Relaxed structures: MnPd10

Films of MnPd10 were cut with (001) or (100) faces. Each has the bulk's composition, and bare surfaces. Indices refer to the conventional cell of the ordered crystal (C2/m). On the cubic axes of the simpler crystal in which Mn and Pd aren't told apart, (001) is of the type {320} and (100) is of the type {310}. The in-plane lattice was held at the bulk's, and all atoms relaxed.

MnPd10 (C2/m), spin-polarized, relaxed in r2SCAN:
{"group": "C2/m", "cell": {"a": 14.096, "b": 3.902, "c": 6.188, "beta": 105.24}, "sites": [["Mn", "2a", 0, 0, 0], ["Pd", "4i", 0.0448, 0.5, 0.7291], ["Pd", "4i", 0.0902, 0, 0.4479], ["Pd", "4i", 0.1346, 0.5, 0.1788], ["Pd", "4i", 0.1807, 0, 0.9105], ["Pd", "4i", 0.2253, 0.5, 0.6344]]}

The (001) surface of MnPd10 (C2/m), 11.8 Å film, spin-polarized, relaxed in r2SCAN:
22
Lattice="3.902 0 0 -1.951 7.0475 0 0 0 24.1782" pbc="T T F"
Pd 1.951 4.851 6.555
Pd 1.951 2.125 7.018
Pd 0 6.486 7.501
Pd 0 3.785 8.037
Pd 0 1.038 8.542
Mn 1.951 5.42 9.105
Pd 1.951 2.725 9.647
Pd 0 7.034 10.173
Pd 0 4.354 10.733
Pd 0 1.654 11.288
Pd 1.951 5.964 11.783
Pd 1.951 3.242 12.395
Pd 1.951 0.505 12.89
Pd 0 4.853 13.446
Pd 0 2.173 14.005
Pd 1.951 6.482 14.532
Mn 1.951 3.787 15.074
Pd 1.951 1.121 15.636
Pd 0 5.422 16.141
Pd 0 2.721 16.677
Pd 0 0.035 17.16
Pd 1.951 4.356 17.624

The (100) surface of MnPd10 (C2/m), 13.4 Å film, spin-polarized, relaxed in r2SCAN:
22
Lattice="3.902 0 0 0 6.188 0 0 0 25.79" pbc="T T F"
Pd 0 5.01 6.568
Pd 1.951 0.634 7.117
Pd 0 2.442 7.623
Pd 1.951 4.262 8.243
Pd 0 0.035 8.936
Mn 1.951 1.87 9.484
Pd 0 3.707 10.085
Pd 1.951 5.611 10.735
Pd 0 1.26 11.341
Pd 1.951 3.082 11.946
Pd 0 4.95 12.551
Pd 1.951 0.625 13.239
Pd 0 2.493 13.844
Pd 1.951 4.315 14.449
Pd 0 6.151 15.055
Pd 1.951 1.868 15.705
Mn 0 3.704 16.306
Pd 1.951 5.54 16.854
Pd 0 1.312 17.547
Pd 1.951 3.132 18.167
Pd 0 4.94 18.673
Pd 1.951 0.565 19.222

The (100) surface of MnPd10 (C2/m), 13.4 Å film, spin-polarized, relaxed in PBEsol:
22
Lattice="3.8662 0 0 0 6.1155 0 0 0 25.79" pbc="T T F"
Pd 0 4.953 6.629
Pd 1.933 0.625 7.191
Pd 0 2.407 7.679
Pd 1.933 4.2 8.289
Pd 0 0.035 8.983
Mn 1.933 1.849 9.525
Pd 0 3.654 10.107
Pd 1.933 5.544 10.751
Pd 0 1.255 11.358
Pd 1.933 3.056 11.95
Pd 0 4.897 12.557
Pd 1.933 0.613 13.233
Pd 0 2.454 13.84
Pd 1.933 4.255 14.432
Pd 0 6.081 15.039
Pd 1.933 1.855 15.683
Mn 0 3.66 16.265
Pd 1.933 5.474 16.807
Pd 0 1.309 17.501
Pd 1.933 3.103 18.111
Pd 0 4.884 18.599
Pd 1.933 0.556 19.161
